Relaxed point defects in GaAl3N4 (Pm)

Each is one defect in a periodic cell, named by the atoms that it adds and removes. Nearby atoms may have rearranged, and its site needn't be the most stable one. Unless it was free, the lattice is the bulk crystal's, which may come from another functional.

C in place of one N atom (Al24CGa8N31, charge +1, atomic moments summing to 1.3 μB), loosely relaxed in r2SCAN:
64
Lattice="-5.0348 6.2501 -5.4107 -5.0348 -6.2501 -5.4107 -5.0419 6.2501 5.4104" pbc="T T T"
N -8.212 -1.592 -8.105
Al -10.095 1.57 -8.119
N -8.2 1.579 -8.112
N -10.709 1.564 -6.357
N -10.701 4.692 -6.358
Al -7.572 -1.565 -6.323
Al -7.567 1.562 -6.327
Al -12.596 4.69 -6.324
Al -7.54 4.679 -6.34
Ga -10.071 0.001 -5.417
N -8.11 0 -5.416
Ga -5.032 0.001 -5.408
Ga -10.065 3.121 -5.422
N -8.108 3.128 -5.417
Al -7.551 -3.111 -3.61
N -5.659 -3.116 -3.568
Al -7.559 0.002 -3.606
N -5.659 0.001 -3.572
N -10.708 3.115 -3.581
Al -7.559 3.114 -3.612
N -5.667 3.117 -3.575
Al -12.741 6.235 -3.568
N -5.654 6.249 -3.569
C -10.751 6.255 -3.642
Al -7.553 6.251 -3.612
N -8.171 -1.56 -2.713
Al -5.03 -1.556 -2.724
N -3.134 -1.563 -2.716
Al -10.069 1.548 -2.714
N -8.175 1.563 -2.714
Al -5.032 1.561 -2.729
N -3.136 1.559 -2.716
Al -10.046 4.591 -2.666
N -8.171 4.687 -2.714
Al -5.067 4.676 -2.708
N -8.153 7.819 -2.712
Al -10.021 7.909 -2.679
N -10.698 1.57 -0.956
N -5.669 1.57 -0.958
N -10.714 7.807 -0.957
N -10.698 10.931 -0.957
Al -7.562 1.561 -0.915
Al -2.505 1.574 -0.93
N -10.72 4.689 -0.944
Al -7.56 4.692 -0.904
N -5.681 4.689 -0.946
Al -7.553 7.812 -0.903
Ga -4.953 0.015 -0.07
N -8.123 0 -0.003
N -3.023 0.002 -0.026
Ga -0.018 0 -0.007
Ga -10.068 3.117 0.007
N -8.113 3.125 -0.006
Ga -5.031 3.133 -0.013
N -3.074 3.121 -0.002
N -8.119 6.252 -0.005
Ga -10.068 9.383 0.002
N -8.113 9.377 -0.005
Al -7.577 3.125 1.807
N -5.669 3.135 1.829
Al -7.567 6.249 1.806
N -5.665 6.25 1.834
Al -7.581 9.371 1.808
Al -5.032 4.703 2.695

C in place of one N atom (Al24CGa8N31, charge +3), loosely relaxed in r2SCAN:
64
Lattice="-5.0348 6.2501 -5.4107 -5.0348 -6.2501 -5.4107 -5.0419 6.2501 5.4104" pbc="T T T"
Al -10.138 1.639 -8.064
N -8.259 -1.651 -8.017
N -8.255 1.645 -8.019
Al -12.451 4.615 -6.359
N -10.597 4.633 -6.446
Al -7.574 4.63 -6.36
Al -7.57 -1.573 -6.263
N -10.749 1.562 -6.327
Al -7.569 1.571 -6.264
N -8.12 -0.001 -5.394
Ga -5.036 -0.001 -5.406
Ga -10.047 3.104 -5.422
N -8.108 3.124 -5.38
Ga -5.022 3.143 -5.397
Ga -5.491 6.25 -5.406
N -12.47 6.248 -5.07
C -11.332 6.235 -4.265
Al -7.563 -3.109 -3.597
N -5.681 -3.123 -3.594
Al -7.547 0 -3.591
N -5.656 -0.001 -3.585
N -10.71 3.128 -3.585
Al -7.567 3.109 -3.596
N -5.684 3.121 -3.593
Al -7.568 6.25 -3.552
N -5.593 6.249 -3.517
Al -13.07 6.246 -3.312
Al -5 -1.569 -2.791
Al -5.001 1.567 -2.789
N -3.113 -1.563 -2.736
N -8.162 -1.548 -2.665
Al -10.06 1.537 -2.713
N -8.162 1.547 -2.665
N -3.114 1.56 -2.735
Al -5.106 4.609 -2.652
N -8.204 4.7 -2.701
N -8.198 7.801 -2.699
Al -10.049 4.519 -2.62
Al -10.037 7.997 -2.61
N -10.709 1.584 -0.962
N -5.562 1.614 -1.032
N -10.708 10.916 -0.962
Al -7.416 1.631 -0.947
Al -2.539 1.62 -0.949
N -10.725 4.692 -0.944
Al -7.581 4.693 -0.869
N -5.717 4.686 -0.915
N -10.724 7.808 -0.942
Al -7.577 7.806 -0.867
Ga -4.884 -0.002 -0.233
N -2.952 0 -0.001
Ga -10.063 3.107 0.01
N -8.108 3.083 0.007
Ga -5.013 3.145 -0.01
N -3.074 3.125 0.032
N -8.136 6.249 0.013
Ga -5.048 6.249 0.001
N -8.108 9.415 0.008
Al -7.576 3.12 1.821
N -5.674 3.123 1.827
Al -7.544 6.249 1.807
N -5.649 6.251 1.842
Al -7.577 9.377 1.822
Al -5.025 4.715 2.697

C in place of one N atom (Al24CGa8N31, atomic moments summing to 0.6 μB), relaxed in r2SCAN:
64
Lattice="-5.0348 6.2501 -5.4107 -5.0348 -6.2501 -5.4107 -5.0419 6.2501 5.4104" pbc="T T T"
N -8.209 -1.585 -8.111
Al -10.1 1.57 -8.125
N -8.207 1.586 -8.111
N -10.722 1.56 -6.364
N -10.701 4.686 -6.378
Al -7.569 -1.568 -6.328
Al -7.568 1.569 -6.327
Al -12.587 4.693 -6.324
Al -7.544 4.684 -6.343
N -8.114 0.001 -5.42
Ga -10.079 3.122 -5.424
N -8.115 3.132 -5.418
N -13.14 6.251 -5.395
Ga -5.043 6.251 -5.408
N -5.67 -3.119 -3.579
Al -7.56 0.001 -3.609
N -5.661 0.001 -3.585
N -10.715 3.072 -3.585
Al -7.567 3.118 -3.609
N -5.671 3.121 -3.579
C -10.686 6.254 -3.617
Al -7.584 6.252 -3.613
N -5.673 6.251 -3.568
Al -12.67 6.25 -3.546
N -8.175 -1.554 -2.713
Al -5.042 -1.56 -2.729
N -3.144 -1.558 -2.721
Al -10.075 1.543 -2.719
N -8.175 1.557 -2.713
Al -5.042 1.562 -2.728
N -3.144 1.559 -2.721
Al -10.098 4.606 -2.732
N -8.188 4.679 -2.72
Al -5.067 4.682 -2.714
N -8.185 7.824 -2.719
Al -10.095 7.896 -2.73
N -10.699 1.564 -0.955
N -5.666 1.565 -0.966
N -10.721 4.679 -0.96
N -5.688 4.691 -0.953
N -10.72 7.824 -0.958
N -10.699 10.939 -0.956
Al -7.552 1.559 -0.913
Al -2.51 1.569 -0.932
Al -7.571 4.689 -0.922
Al -7.571 7.814 -0.921
Ga -4.969 -0.001 -0.036
N -3.021 0.001 -0.035
Ga -10.074 3.123 -0.007
N -8.115 3.124 -0.01
Ga -5.045 3.129 -0.013
N -3.08 3.121 -0.007
Ga -10.086 6.251 -0.024
N -8.125 6.251 -0.014
Ga -5.046 6.251 -0.009
Ga -10.075 9.379 -0.006
N -8.115 9.378 -0.01
Al -7.577 3.133 1.802
Al -2.532 3.135 1.802
N -5.679 3.179 1.826
Al -7.571 6.251 1.799
N -5.67 6.251 1.833
Al -7.578 9.368 1.803
Al -5.04 4.709 2.691

C in place of one N atom (Al24CGa8N31, charge +2, atomic moments summing to 2 μB), loosely relaxed in r2SCAN:
64
Lattice="-5.0348 6.2501 -5.4107 -5.0348 -6.2501 -5.4107 -5.0419 6.2501 5.4104" pbc="T T T"
N -8.179 -1.576 -8.12
Al -10.094 1.571 -8.12
N -8.181 1.578 -8.119
N -10.708 1.562 -6.36
N -10.71 4.676 -6.365
Al -7.568 -1.559 -6.32
Al -7.569 1.56 -6.32
Al -12.605 4.68 -6.337
Al -7.551 4.67 -6.337
Ga -5.024 -3.141 -5.4
Ga -10.067 0 -5.416
N -8.111 0 -5.417
Ga -10.062 3.112 -5.419
N -8.11 3.125 -5.416
Ga -5.023 3.142 -5.399
Al -7.556 -3.108 -3.614
N -5.662 -3.119 -3.571
Al -7.561 0.001 -3.607
N -5.661 0 -3.57
N -10.705 3.101 -3.583
Al -7.555 3.109 -3.614
N -5.661 3.12 -3.571
Al -12.792 6.252 -3.603
C -10.665 6.251 -3.598
Al -7.548 6.25 -3.598
N -5.646 6.251 -3.571
N -8.177 -1.561 -2.716
Al -5.03 -1.559 -2.736
N -3.139 -1.56 -2.712
Al -10.068 1.538 -2.714
N -8.176 1.562 -2.716
Al -5.03 1.56 -2.736
N -3.139 1.561 -2.712
N -8.16 4.682 -2.711
Al -5.058 4.681 -2.709
N -8.162 7.818 -2.712
Al -10.023 4.548 -2.648
Al -10.026 7.953 -2.647
N -10.708 1.567 -0.955
N -5.675 1.573 -0.953
N -10.708 10.934 -0.955
Al -7.57 1.571 -0.925
Al -2.516 1.581 -0.927
N -10.718 4.688 -0.94
Al -7.553 4.693 -0.899
N -5.673 4.689 -0.949
N -10.719 7.813 -0.939
Al -7.553 7.808 -0.899
Ga -4.989 -0.001 -0.129
N -8.117 0.001 -0.017
N -3.059 0.001 -0.004
Ga -0.025 0.001 -0.01
N -8.115 3.126 -0.007
Ga -5.028 3.138 -0.008
N -3.075 3.126 -0.006
Ga -10.069 6.251 0.006
N -8.118 6.251 -0.004
N -8.115 9.375 -0.007
Al -7.574 3.138 1.803
N -5.672 3.15 1.828
Al -7.57 6.251 1.807
N -5.67 6.251 1.83
Al -7.573 9.363 1.803
Al -5.034 4.713 2.696

C in place of one N atom (Al60CGa20N79, charge -1), relaxed in r2SCAN:
160
Lattice="0 12.5002 0 -10.0731 6.2501 -5.4109 -5.0455 6.2501 10.8209" pbc="T T T"
Ga -10.071 18.75 -5.399
Al -7.57 6.25 -3.58
N -10.702 9.375 -3.565
Al -7.565 9.382 -3.607
N -10.708 12.5 -3.565
Al -7.566 12.501 -3.603
N -10.701 15.625 -3.565
Al -7.565 15.619 -3.607
N -10.701 18.75 -3.559
Al -10.074 7.814 -2.695
N -8.176 7.836 -2.735
Al -10.084 10.938 -2.707
N -8.179 10.945 -2.713
Al -5.042 10.94 -2.708
Al -10.084 14.063 -2.708
N -8.179 14.057 -2.713
Al -5.042 14.061 -2.708
Al -10.074 17.187 -2.696
N -8.175 17.165 -2.735
N -5.647 4.662 -0.956
N -10.745 7.822 -0.952
N -5.647 7.837 -0.956
N -10.745 17.177 -0.953
Al -2.541 4.693 -0.904
Al -7.557 7.816 -0.911
Al -2.541 7.807 -0.904
N -10.714 10.937 -0.943
Al -7.565 10.945 -0.912
N -5.673 10.944 -0.946
Al -2.524 10.937 -0.905
N -10.714 14.061 -0.943
Al -7.565 14.054 -0.912
N -5.673 14.056 -0.946
Al -2.524 14.063 -0.905
Al -7.557 17.183 -0.911
N -3.073 3.121 0.006
Ga -0.005 3.128 0.005
C -8.105 6.25 0.005
Ga -5.095 6.25 0.007
N -3.097 6.25 0.005
Ga -0.01 6.25 0.002
Ga -10.071 9.359 -0.005
N -8.114 9.407 -0.004
Ga -5.038 9.38 0.004
N -3.073 9.379 0.006
Ga -0.004 9.372 0.005
Ga -10.078 12.5 0
N -8.118 12.5 0.003
Ga -5.039 12.5 0.005
N -3.075 12.5 0.005
Ga -10.071 15.64 -0.006
N -8.114 15.592 -0.004
Ga -5.038 15.621 0.004
Ga -10.023 18.749 0.001
Al -2.528 3.122 1.818
Al -7.56 6.25 1.821
Al -2.543 6.25 1.812
N -10.705 9.372 1.847
Al -7.575 9.362 1.807
N -5.668 9.374 1.849
Al -2.528 9.378 1.818
Al -12.604 12.501 1.814
N -10.704 12.5 1.848
Al -7.573 12.5 1.814
N -5.672 12.5 1.848
Al -2.529 12.5 1.819
Al -12.604 15.629 1.812
N -10.705 15.629 1.846
Al -7.575 15.639 1.807
N -5.668 15.626 1.849
Al -12.612 18.75 1.81
Al -12.604 21.873 1.812
N -5.637 6.25 1.881
N -10.738 18.75 1.861
Al -5.042 4.686 2.711
N -3.139 4.683 2.709
N -8.182 7.824 2.739
Al -5.042 7.815 2.711
N -3.14 7.818 2.709
N -13.221 10.938 2.702
Al -10.084 10.933 2.698
N -8.185 10.936 2.702
Al -5.052 10.936 2.701
N -3.154 10.939 2.701
N -13.221 14.063 2.702
Al -10.084 14.068 2.698
N -8.185 14.064 2.702
Al -5.052 14.064 2.701
N -3.154 14.061 2.701
N -13.231 17.186 2.701
Al -10.079 17.2 2.695
N -8.182 17.177 2.739
N -13.231 20.315 2.701
Al -10.079 20.3 2.695
Al -2.526 4.685 4.503
Al -7.567 7.816 4.51
N -5.678 7.814 4.478
Al -2.526 7.815 4.503
Al -12.607 10.938 4.501
N -10.718 10.937 4.465
Al -7.574 10.937 4.497
N -5.686 10.936 4.467
Al -2.536 10.938 4.5
Al -12.607 14.063 4.501
N -10.718 14.064 4.465
Al -7.573 14.064 4.497
N -5.686 14.063 4.467
Al -2.536 14.062 4.5
Al -12.608 17.191 4.492
N -10.721 17.188 4.465
Al -7.568 17.185 4.51
N -5.678 17.185 4.478
Al -12.608 20.31 4.492
N -10.721 20.313 4.466
Ga -5.042 6.249 5.416
N -3.081 6.25 5.415
Ga -10.082 9.372 5.409
N -8.12 9.38 5.422
Ga -5.045 9.377 5.418
N -3.089 9.374 5.417
N -13.155 12.501 5.414
Ga -10.087 12.501 5.415
N -8.124 12.501 5.412
Ga -5.05 12.499 5.411
N -3.098 12.5 5.412
N -13.16 15.631 5.401
Ga -10.082 15.63 5.409
N -8.12 15.621 5.422
Ga -5.045 15.622 5.417
N -3.089 15.627 5.417
N -13.163 18.751 5.407
Ga -10.082 18.751 5.408
N -8.119 18.75 5.424
N -13.16 21.87 5.401
Al -7.573 9.377 7.229
Al -7.575 12.5 7.224
Al -7.572 15.624 7.229
Al -7.572 18.75 7.231
N -5.67 6.25 7.264
N -5.673 9.374 7.262
N -10.706 12.501 7.259
N -5.676 12.5 7.256
N -10.706 15.632 7.251
N -5.673 15.626 7.262
N -10.709 18.751 7.254
N -10.706 21.869 7.251
Al -5.048 7.813 8.116
Al -10.085 10.934 8.11
N -8.182 10.938 8.111
Al -5.056 10.939 8.114
Al -10.085 14.068 8.11
N -8.182 14.063 8.111
Al -5.056 14.062 8.114
N -8.185 17.188 8.118
Al -5.048 17.187 8.116
N -8.185 20.313 8.118
N -5.681 7.81 9.88
N -5.692 10.938 9.876
N -5.692 14.062 9.876
N -5.681 17.189 9.879

Zn in place of one Ga atom (Al24Ga7N32Zn, charge -1), relaxed in r2SCAN:
64
Lattice="-5.0348 6.2501 -5.4107 -5.0348 -6.2501 -5.4107 -5.0419 6.2501 5.4104" pbc="T T T"
N -8.172 -1.563 -8.123
Al -10.082 1.55 -8.128
N -8.172 1.564 -8.123
N -10.707 1.569 -6.353
N -10.7 4.682 -6.371
Al -7.557 -1.564 -6.33
Al -7.556 1.564 -6.33
Al -12.596 4.699 -6.323
Al -7.542 4.689 -6.331
N -8.111 0 -5.416
Ga -10.071 3.129 -5.416
N -8.111 3.123 -5.415
Zn -15.096 6.249 -5.407
N -5.66 -3.125 -3.569
Al -7.566 0 -3.602
N -5.662 -0.001 -3.571
N -10.701 3.132 -3.58
Al -7.562 3.125 -3.604
N -5.661 3.124 -3.569
N -10.691 6.249 -3.563
Al -7.546 6.25 -3.604
Al -12.601 6.25 -3.618
N -5.684 6.249 -3.497
N -8.175 -1.563 -2.719
Al -5.039 -1.565 -2.719
N -3.141 -1.562 -2.724
Al -10.084 1.567 -2.707
N -8.176 1.563 -2.718
Al -5.039 1.565 -2.719
N -3.142 1.56 -2.724
Al -10.08 4.687 -2.713
N -8.182 4.682 -2.714
Al -5.047 4.699 -2.718
Al -10.08 7.811 -2.713
N -8.182 7.817 -2.713
N -10.732 1.616 -0.986
N -5.665 1.567 -0.961
N -10.732 10.883 -0.987
Al -7.561 1.55 -0.912
Al -2.508 1.561 -0.919
N -10.712 4.696 -0.949
Al -7.56 4.684 -0.92
N -5.673 4.68 -0.942
N -10.712 7.803 -0.949
Al -7.56 7.816 -0.92
N -8.027 0 -0.006
Ga -5.046 0 -0.007
N -3.082 -0.001 -0.006
Ga -10.083 3.11 -0.013
N -8.113 3.125 -0.008
Ga -5.035 3.12 -0.006
N -3.076 3.127 -0.003
Ga -10.076 6.25 -0.005
N -8.111 6.25 -0.009
Ga -5.042 6.249 -0.006
Ga -10.083 9.389 -0.013
N -8.113 9.374 -0.008
Al -7.565 3.122 1.803
N -5.664 3.117 1.831
Al -2.526 3.125 1.808
Al -7.563 6.249 1.805
N -5.663 6.25 1.837
Al -7.567 9.377 1.804
Al -5.048 4.683 2.704

Zn in place of one Ga atom (Al24Ga7N32Zn, charge +1, atomic moments summing to 1.5 μB), loosely relaxed in r2SCAN:
64
Lattice="-5.0348 6.2501 -5.4107 -5.0348 -6.2501 -5.4107 -5.0419 6.2501 5.4104" pbc="T T T"
N -8.166 -1.564 -8.127
Al -10.055 1.582 -8.13
N -8.167 1.563 -8.127
N -10.711 1.555 -6.364
N -10.699 4.682 -6.36
Al -7.566 -1.563 -6.329
Al -7.566 1.562 -6.329
Al -12.587 4.69 -6.326
Al -7.592 4.688 -6.333
Ga -10.067 0 -5.418
N -8.109 0 -5.415
Ga -5.027 -0.001 -5.403
Ga -10.068 3.124 -5.421
N -8.114 3.12 -5.415
N -13.093 6.251 -5.404
N -5.664 -3.122 -3.573
Al -7.56 0 -3.602
N -5.662 0 -3.573
N -10.7 3.118 -3.572
Al -7.564 3.122 -3.603
N -5.663 3.122 -3.573
Al -12.584 6.25 -3.6
N -10.685 6.25 -3.563
Al -7.587 6.25 -3.606
N -5.686 6.25 -3.519
N -8.174 -1.56 -2.711
Al -5.039 -1.559 -2.716
N -3.144 -1.562 -2.723
Al -10.063 1.552 -2.737
N -8.173 1.56 -2.711
Al -5.039 1.559 -2.716
N -3.143 1.561 -2.722
Al -10.07 4.686 -2.724
N -8.176 4.681 -2.716
Al -5.021 4.669 -2.719
Al -10.07 7.814 -2.724
N -8.177 7.818 -2.715
N -10.745 1.593 -0.971
N -10.713 4.682 -0.956
N -5.676 4.694 -0.953
N -10.713 7.816 -0.956
N -10.745 10.907 -0.972
Al -7.551 1.559 -0.915
N -5.663 1.566 -0.949
Al -2.558 1.56 -0.921
Al -7.567 4.688 -0.922
Al -7.567 7.811 -0.922
Zn -10.026 -0.003 -0.005
Ga -5.046 -0.001 -0.002
N -3.082 -0.001 -0.005
Ga -10.061 3.126 0.014
N -8.114 3.124 -0.007
Ga -5.034 3.125 -0.01
N -3.079 3.129 -0.004
N -8.118 6.25 -0.009
Ga -10.061 9.373 0.013
N -8.114 9.376 -0.007
Al -7.567 3.127 1.807
N -5.666 3.131 1.839
Al -2.53 3.128 1.808
Al -7.572 6.25 1.803
N -5.669 6.249 1.833
Al -7.567 9.372 1.807
Al -5.028 4.697 2.674

Zn in place of one Ga atom (Al24Ga7N32Zn, atomic moments summing to 0.8 μB), relaxed in r2SCAN:
64
Lattice="-5.0348 6.2501 -5.4107 -5.0348 -6.2501 -5.4107 -5.0419 6.2501 5.4104" pbc="T T T"
N -8.174 -1.559 -8.131
Al -10.078 1.556 -8.126
N -8.174 1.567 -8.132
N -10.709 1.572 -6.359
N -10.698 4.687 -6.375
Al -7.567 -1.561 -6.339
Al -7.567 1.57 -6.339
Al -12.589 4.703 -6.338
Al -7.582 4.698 -6.342
N -8.109 0.004 -5.426
Ga -10.072 3.131 -5.423
N -8.109 3.13 -5.423
Zn -15.084 6.254 -5.385
N -5.663 -3.126 -3.576
Al -7.562 0.004 -3.614
N -5.662 0.003 -3.581
N -10.701 3.134 -3.582
Al -7.563 3.132 -3.611
N -5.661 3.133 -3.575
Al -12.601 6.254 -3.618
N -10.694 6.254 -3.567
Al -7.554 6.254 -3.608
N -5.683 6.253 -3.519
N -8.174 -1.558 -2.727
Al -5.041 -1.561 -2.726
N -3.144 -1.558 -2.734
Al -10.071 1.563 -2.744
N -8.174 1.566 -2.728
Al -5.041 1.568 -2.726
N -3.144 1.566 -2.734
Al -10.075 4.69 -2.727
N -8.182 4.687 -2.721
Al -5.044 4.702 -2.714
Al -10.075 7.818 -2.727
N -8.181 7.821 -2.72
N -10.742 1.597 -1.003
N -5.663 1.569 -0.964
N -10.714 4.683 -0.958
N -10.713 7.824 -0.957
N -10.743 10.91 -1.003
Al -7.555 1.555 -0.928
Al -2.547 1.558 -0.931
Al -7.561 4.688 -0.93
N -5.674 4.684 -0.948
Al -7.561 7.82 -0.929
N -8.048 0.005 -0.013
Ga -5.051 0.003 -0.008
N -3.085 0.003 -0.009
Ga -10.067 3.111 0.006
N -8.115 3.124 -0.016
Ga -5.038 3.125 -0.012
N -3.075 3.128 -0.013
Ga -10.07 6.253 -0.003
N -8.116 6.254 -0.018
Ga -5.04 6.253 -0.018
Ga -10.067 9.396 0.007
N -8.115 9.385 -0.016
Al -7.569 3.125 1.798
N -5.667 3.124 1.829
Al -2.529 3.126 1.799
Al -7.567 6.254 1.794
N -5.666 6.254 1.823
Al -7.568 9.383 1.798
Al -5.036 4.694 2.667

Pd in place of one Ga atom (Al24Ga7N32Pd, charge -1, atomic moments summing to 1.7 μB), loosely relaxed in r2SCAN:
64
Lattice="-5.0348 6.2501 -5.4107 -5.0348 -6.2501 -5.4107 -5.0419 6.2501 5.4104" pbc="T T T"
Pd -10.057 -0.003 -10.79
N -8.167 -1.567 -8.113
Al -10.075 1.566 -8.092
N -8.168 1.567 -8.112
N -10.685 4.688 -6.38
Al -7.553 -1.568 -6.324
N -10.711 1.589 -6.325
Al -7.553 1.566 -6.323
Al -12.583 4.692 -6.335
Al -7.574 4.685 -6.346
N -8.114 -0.001 -5.419
Ga -10.067 3.142 -5.414
N -8.112 3.123 -5.412
N -12.952 6.251 -5.401
N -8.102 6.25 -5.409
N -5.661 -3.131 -3.569
Al -7.564 0 -3.608
N -5.667 0 -3.579
N -10.7 3.146 -3.594
Al -7.559 3.133 -3.605
N -5.661 3.131 -3.57
N -10.679 6.249 -3.554
Al -7.558 6.25 -3.577
Al -12.588 6.25 -3.59
N -5.715 6.249 -3.319
N -8.171 -1.564 -2.726
Al -5.044 -1.562 -2.734
N -3.154 -1.561 -2.741
Al -10.075 1.568 -2.75
N -8.171 1.563 -2.725
Al -5.043 1.562 -2.735
N -3.153 1.561 -2.741
Al -10.081 4.685 -2.708
N -8.189 4.673 -2.706
Al -5.039 4.683 -2.68
Al -10.081 7.814 -2.708
N -8.19 7.826 -2.705
N -10.778 1.692 -1.076
N -10.78 10.807 -1.076
N -5.648 1.563 -0.97
Al -7.545 1.559 -0.925
Al -2.536 1.564 -0.936
N -10.711 4.698 -0.945
Al -7.561 4.68 -0.918
N -5.677 4.66 -0.913
N -10.712 7.801 -0.945
Al -7.561 7.819 -0.918
Ga -5.049 0 0
Ga -10.083 3.105 -0.011
N -8.117 3.115 -0.011
Ga -5.031 3.108 -0.001
N -3.076 3.125 -0.002
Ga -10.072 6.249 -0.007
N -8.11 6.249 -0.013
Ga -5.047 6.25 -0.019
Ga -10.084 9.393 -0.012
N -8.117 9.385 -0.011
Al -7.564 3.119 1.802
N -5.666 3.104 1.818
Al -2.525 3.116 1.806
Al -7.563 6.25 1.797
N -5.664 6.249 1.821
Al -7.564 9.381 1.801
Al -5.041 4.681 2.662

Pd in place of one Ga atom (Al24Ga7N32Pd, charge +1, atomic moments summing to 1.6 μB), loosely relaxed in r2SCAN:
64
Lattice="-5.0348 6.2501 -5.4107 -5.0348 -6.2501 -5.4107 -5.0419 6.2501 5.4104" pbc="T T T"
N -8.162 -1.571 -8.121
Al -10.049 1.604 -8.09
N -8.162 1.57 -8.121
N -10.71 4.714 -6.352
Al -7.57 4.652 -6.353
Al -7.557 -1.557 -6.322
N -10.708 1.571 -6.347
Al -7.557 1.557 -6.322
Al -12.615 4.663 -6.347
N -8.115 0 -5.416
Ga -10.077 3.134 -5.414
N -8.116 3.121 -5.416
Pd -5.161 6.25 -5.399
N -5.659 -3.123 -3.568
Al -7.551 0 -3.614
N -5.658 -0.001 -3.579
N -10.698 3.133 -3.582
Al -7.559 3.132 -3.609
N -5.658 3.122 -3.568
Al -12.615 6.25 -3.572
N -10.697 6.25 -3.6
Al -7.579 6.25 -3.559
N -5.667 6.249 -3.407
Al -10.052 1.571 -2.772
N -8.164 -1.564 -2.728
Al -5.048 -1.552 -2.719
N -3.147 -1.563 -2.723
N -8.164 1.564 -2.728
Al -5.048 1.551 -2.719
N -3.147 1.562 -2.723
Al -5.014 4.645 -2.679
Al -10.084 4.686 -2.718
N -8.184 4.682 -2.71
Al -10.084 7.813 -2.718
N -8.184 7.818 -2.71
N -10.719 1.703 -1.031
N -10.714 4.705 -0.957
N -10.714 7.794 -0.956
N -10.72 10.796 -1.031
N -5.674 1.535 -0.941
Al -7.579 1.588 -0.937
Al -2.535 1.597 -0.942
Al -7.558 4.691 -0.916
N -5.674 4.678 -0.936
Al -7.559 7.808 -0.916
N -8.159 0.001 -0.003
Ga -5.001 -0.001 -0.005
N -2.963 0 -0.004
N -8.107 3.129 -0.004
Ga -5.042 3.115 -0.003
N -3.081 3.129 -0.005
Ga -10.054 3.178 0.013
Ga -10.067 6.25 -0.004
N -8.109 6.25 -0.005
Ga -5.038 6.25 -0.007
Ga -10.054 9.322 0.013
N -8.108 9.37 -0.005
Al -7.558 3.128 1.804
N -5.663 3.116 1.828
Al -2.525 3.118 1.801
Al -7.564 6.25 1.804
N -5.662 6.25 1.841
Al -7.558 9.371 1.804
Al -5.017 4.678 2.639

Pd in place of one Ga atom (Al24Ga7N32Pd, charge +3), loosely relaxed in r2SCAN:
64
Lattice="-5.0348 6.2501 -5.4107 -5.0348 -6.2501 -5.4107 -5.0419 6.2501 5.4104" pbc="T T T"
N -8.153 -1.568 -8.132
Al -10.021 1.634 -8.098
N -8.153 1.571 -8.132
N -10.703 1.556 -6.371
Al -12.6 4.643 -6.364
Al -7.623 4.657 -6.353
Al -7.559 -1.556 -6.327
Al -7.559 1.558 -6.326
N -10.706 4.71 -6.348
Ga -10.058 0.001 -5.425
N -8.104 0.001 -5.422
Ga -10.072 3.126 -5.421
N -8.112 3.12 -5.421
N -5.654 -3.12 -3.577
Al -7.536 0.001 -3.624
N -5.648 0.001 -3.585
N -10.693 3.117 -3.572
Al -7.555 3.132 -3.616
N -5.653 3.122 -3.577
Al -12.603 6.251 -3.561
N -10.695 6.251 -3.605
Al -7.623 6.251 -3.577
N -5.659 6.252 -3.523
Al -10.021 1.558 -2.808
N -8.154 -1.561 -2.731
N -3.139 -1.562 -2.725
Al -5.043 -1.545 -2.72
Al -5.042 1.547 -2.72
N -8.154 1.563 -2.731
N -3.139 1.564 -2.724
Al -4.987 4.62 -2.687
Al -10.072 4.685 -2.731
N -8.174 4.684 -2.72
Al -10.072 7.817 -2.731
N -8.174 7.818 -2.72
N -10.703 1.627 -0.977
Al -7.566 1.608 -0.953
N -10.708 4.688 -0.967
N -5.668 4.696 -0.959
N -10.708 7.813 -0.967
N -10.703 10.874 -0.978
N -5.671 1.54 -0.936
Al -2.586 1.594 -0.942
Al -7.555 4.701 -0.927
Al -7.555 7.8 -0.927
N -8.203 0.001 -0.017
Ga -5.015 0 -0.007
N -2.981 0 -0.013
Pd -0.158 -0.001 -0.024
N -8.097 3.135 -0.009
Ga -5.037 3.125 -0.011
N -3.077 3.132 -0.011
Ga -10.021 3.209 0.037
Ga -10.054 6.25 0
N -8.108 6.251 -0.012
Ga -10.021 9.291 0.038
N -8.097 9.367 -0.009
Al -7.551 3.135 1.803
N -5.658 3.135 1.839
Al -2.52 3.12 1.794
Al -7.565 6.251 1.797
N -5.66 6.251 1.836
Al -7.552 9.367 1.804
Al -4.986 4.693 2.602

Pd in place of one Ga atom (Al24Ga7N32Pd, charge -3), loosely relaxed in r2SCAN:
64
Lattice="-5.0348 6.2501 -5.4107 -5.0348 -6.2501 -5.4107 -5.0419 6.2501 5.4104" pbc="T T T"
Pd -9.779 -0.003 -10.429
Al -10.064 1.513 -8.173
N -8.14 -1.602 -8.075
N -8.14 1.582 -8.075
N -10.657 4.637 -6.397
Al -7.532 -1.588 -6.3
N -10.688 1.577 -6.349
Al -7.533 1.568 -6.301
Al -12.561 4.668 -6.341
Al -7.549 4.694 -6.321
N -8.102 -0.009 -5.404
Ga -10.055 3.115 -5.414
N -8.11 3.118 -5.393
Ga -10.182 6.241 -5.41
N -8.178 6.24 -5.408
N -5.668 -3.133 -3.561
Al -7.563 -0.01 -3.589
N -5.662 -0.009 -3.563
N -10.699 3.124 -3.594
Al -7.564 3.128 -3.595
N -5.668 3.115 -3.563
Al -12.675 6.24 -3.639
Al -7.658 6.241 -3.582
N -10.702 6.24 -3.517
N -5.907 6.239 -3.215
Al -5.03 4.717 -2.761
N -8.174 -1.578 -2.724
Al -5.028 -1.581 -2.733
N -3.144 -1.56 -2.74
N -3.145 1.542 -2.742
Al -10.086 1.554 -2.701
N -8.174 1.558 -2.725
Al -5.028 1.564 -2.733
N -8.235 4.644 -2.692
Al -10.117 4.666 -2.685
Al -10.118 7.814 -2.686
N -8.236 7.838 -2.692
N -10.799 1.679 -1.059
N -10.794 10.805 -1.056
N -5.623 1.595 -0.986
Al -2.518 1.538 -0.911
Al -7.526 1.563 -0.932
N -10.697 4.68 -0.906
Al -7.542 4.674 -0.93
N -5.655 4.655 -0.937
N -10.698 7.799 -0.907
Al -7.541 7.806 -0.931
N -7.676 -0.009 -0.072
Ga -10.073 3.024 -0.001
N -8.095 3.12 -0.005
Ga -5.021 3.116 -0.004
N -3.076 3.113 0.019
Ga -10.063 6.24 0.001
N -8.093 6.24 -0.014
Ga -5.039 6.241 -0.031
N -8.095 9.36 -0.007
Ga -10.074 9.454 -0.004
Al -7.555 3.116 1.812
N -5.665 3.107 1.817
Al -2.529 3.103 1.815
Al -7.547 6.241 1.8
N -5.651 6.24 1.82
Al -7.555 9.365 1.811
Al -5.051 4.678 2.712
